Relaxed point defects in TaMg2Ag3O6 (P6322)

Each is one defect in a periodic cell, named by the atoms that it adds and removes. Nearby atoms may have rearranged, and its site needn't be the most stable one. Unless it was free, the lattice is the bulk crystal's, which may come from another functional.

Ta in place of one Ag atom (Ag23Mg16O48Ta9, charge +4), loosely relaxed in r2SCAN:
96
Lattice="10.692 0 0 5.346 9.2595 0 0 0 12.4697" pbc="T T T"
Ag 4.385 1.515 0.019
Ag 12.514 3.191 0.007
Ag 9.797 4.654 -0.001
Ag 9.828 7.678 0.002
Ta 1.217 0.597 0.072
O 7.184 9.148 1.638
O 9.933 1.554 2.002
O 12.427 3.035 2.034
O 4.526 4.557 2.048
O 15.104 7.745 2.036
O 4.478 1.597 2.066
O 7.075 3.043 2.05
O 9.875 4.514 2.075
O 7.213 6.225 2.068
O 12.554 6.209 2.054
O 9.73 7.681 2.077
O 12.514 9.169 2.055
Mg 8.009 1.502 3.087
Ta 5.377 3.086 3.112
Mg 2.729 4.632 3.083
Mg 8.035 4.558 3.057
Mg 10.757 6.131 3.06
Mg 5.373 6.173 3.068
Ta 13.354 7.702 3.124
Mg 10.689 9.25 3.078
Mg 2.73 1.586 3.172
Ta 10.708 3.085 3.176
Ta 8.118 7.561 3.2
Mg 15.989 9.235 3.188
O 6.185 1.586 4.132
O 11.583 1.552 4.107
O 9.003 3.022 4.121
O 3.658 3.112 4.129
O 11.602 4.526 4.137
O 6.241 4.558 4.12
O 14.262 6.251 4.122
O 11.657 7.691 4.128
O 6.354 7.76 4.073
O 8.817 9.188 4.077
O 14.208 9.191 4.138
O 8.925 6.154 4.169
Ag 6.202 1.52 6.221
Ag 8.915 3.044 6.23
Ag 3.58 3.13 6.196
Ag 6.263 4.626 6.213
Ag 3.596 6.2 6.221
Ag 6.258 7.738 6.227
Ag 11.578 7.705 6.226
Ag 8.868 9.23 6.239
Ag 14.236 9.25 6.221
Ag 0.9 1.488 6.262
Ag 11.625 4.606 6.25
Ag 8.929 6.118 6.272
O 8.84 0.06 8.307
O 6.249 1.543 8.325
O 8.875 3 8.325
O 3.537 3.067 8.302
O 6.208 4.7 8.308
O 11.576 4.658 8.342
O 8.981 6.147 8.338
O 3.655 6.21 8.322
O 11.525 7.646 8.314
O 3.448 0.04 8.413
O 0.975 1.474 8.434
O 6.228 7.702 8.366
Ta 2.751 1.653 9.243
Ta 7.959 1.535 9.295
Ta 5.369 6.166 9.318
Ta 10.696 6.157 9.34
Mg 15.946 9.239 9.304
Mg 5.376 3.117 9.403
Mg 10.673 3.076 9.387
Mg 8.034 4.616 9.376
Mg 13.369 4.698 9.383
Mg 8.039 7.65 9.396
Mg 13.349 7.72 9.37
Mg 10.674 9.227 9.397
O 7.151 0.072 10.391
O 4.328 1.541 10.425
O 9.714 1.516 10.413
O 1.826 2.989 10.446
O 7.166 3.013 10.393
O 4.489 4.707 10.383
O 9.849 4.678 10.398
O 7.046 6.157 10.4
O 12.406 6.18 10.402
O 9.839 7.628 10.401
O 4.51 7.675 10.427
O 1.809 0.021 10.915
Ag 9.521 1.639 12.451
Ag 7.055 3.092 12.452
Ag 4.481 4.666 12.454
Ag 7.152 6.138 12.465
Ag 12.509 6.189 12.459
Ag 4.506 7.784 12.466
Ag 12.411 9.237 12.457

Ta in place of one Mg atom (Ag24Mg15O48Ta9, charge +3), loosely relaxed in r2SCAN:
96
Lattice="10.692 0 0 5.346 9.2595 0 0 0 12.4697" pbc="T T T"
O 9.882 1.517 2.091
O 4.489 1.598 2.08
O 12.369 3.047 2.113
O 7.055 3.086 2.081
O 4.482 4.564 2.079
O 9.822 4.57 2.077
O 12.508 6.218 2.077
O 7.145 6.273 2.111
O 9.738 7.719 2.077
O 15.124 7.794 2.095
O 7.064 9.195 2.092
O 12.551 9.186 2.11
Mg 5.34 0.044 3.115
Ta 10.689 -0.001 3.109
Mg 2.719 1.569 3.113
Mg 7.966 1.569 3.116
Ta 5.342 3.084 3.117
Ta 10.689 3.212 3.123
Mg 2.711 4.606 3.117
Mg 7.976 4.602 3.115
Mg 5.341 6.114 3.11
Mg 10.687 6.169 3.112
Ta 8.128 7.646 3.123
Ta 13.248 7.649 3.124
O 11.492 1.517 4.142
O 9.003 3.048 4.122
O 14.234 6.271 4.124
O 6.258 7.803 4.139
O 8.826 9.19 4.122
O 14.316 9.195 4.139
O 6.194 1.597 4.151
O 3.628 3.087 4.152
O 6.201 4.567 4.15
O 11.557 4.575 4.158
O 8.872 6.213 4.159
O 11.635 7.722 4.159
Ag 3.547 0.008 6.236
Ag 6.225 1.543 6.248
Ag 3.567 3.094 6.249
Ag 8.906 3.068 6.236
Ag 6.24 4.618 6.247
Ag 3.582 6.179 6.236
Ag 11.576 1.546 6.277
Ag 11.605 4.629 6.271
Ag 8.9 6.148 6.272
Ag 6.245 7.718 6.275
Ag 11.566 7.736 6.272
Ag 14.255 9.247 6.276
O 3.529 0.068 8.307
O 8.871 0.059 8.33
O 0.96 1.549 8.332
O 6.307 1.542 8.316
O 3.524 3.028 8.316
O 8.868 3.025 8.308
O 6.204 4.694 8.315
O 11.55 4.692 8.326
O 3.639 6.172 8.309
O 8.979 6.173 8.328
O 6.204 7.655 8.331
O 11.545 7.659 8.328
Mg 0 0.001 9.351
Mg 5.346 0.003 9.351
Ta 2.681 1.549 9.351
Ta 8.01 1.549 9.351
Mg 5.346 3.087 9.35
Mg 10.692 3.087 9.351
Mg 2.674 4.629 9.351
Mg 8.017 4.629 9.351
Ta 5.346 6.164 9.351
Ta 10.692 6.174 9.354
Mg 8.018 7.717 9.351
Mg 13.365 7.717 9.352
O 1.821 0.058 10.371
O 7.164 0.068 10.394
O 4.384 1.539 10.385
O 9.731 1.547 10.369
O 1.823 3.023 10.396
O 7.166 3.027 10.386
O 4.489 4.692 10.385
O 9.835 4.69 10.378
O 7.052 6.168 10.394
O 12.406 6.169 10.378
O 4.486 7.655 10.372
O 9.837 7.659 10.379
Ag 9.804 1.549 12.425
Ag 9.776 4.63 12.435
Ag 12.484 6.15 12.434
Ag 9.81 7.737 12.435
Ag 15.135 7.72 12.427
Ag 7.128 9.251 12.426
Ag 7.142 0.011 12.467
Ag 4.463 1.542 12.453
Ag 1.78 3.069 12.468
Ag 7.119 3.096 12.453
Ag 4.449 4.617 12.452
Ag 7.11 6.179 12.467
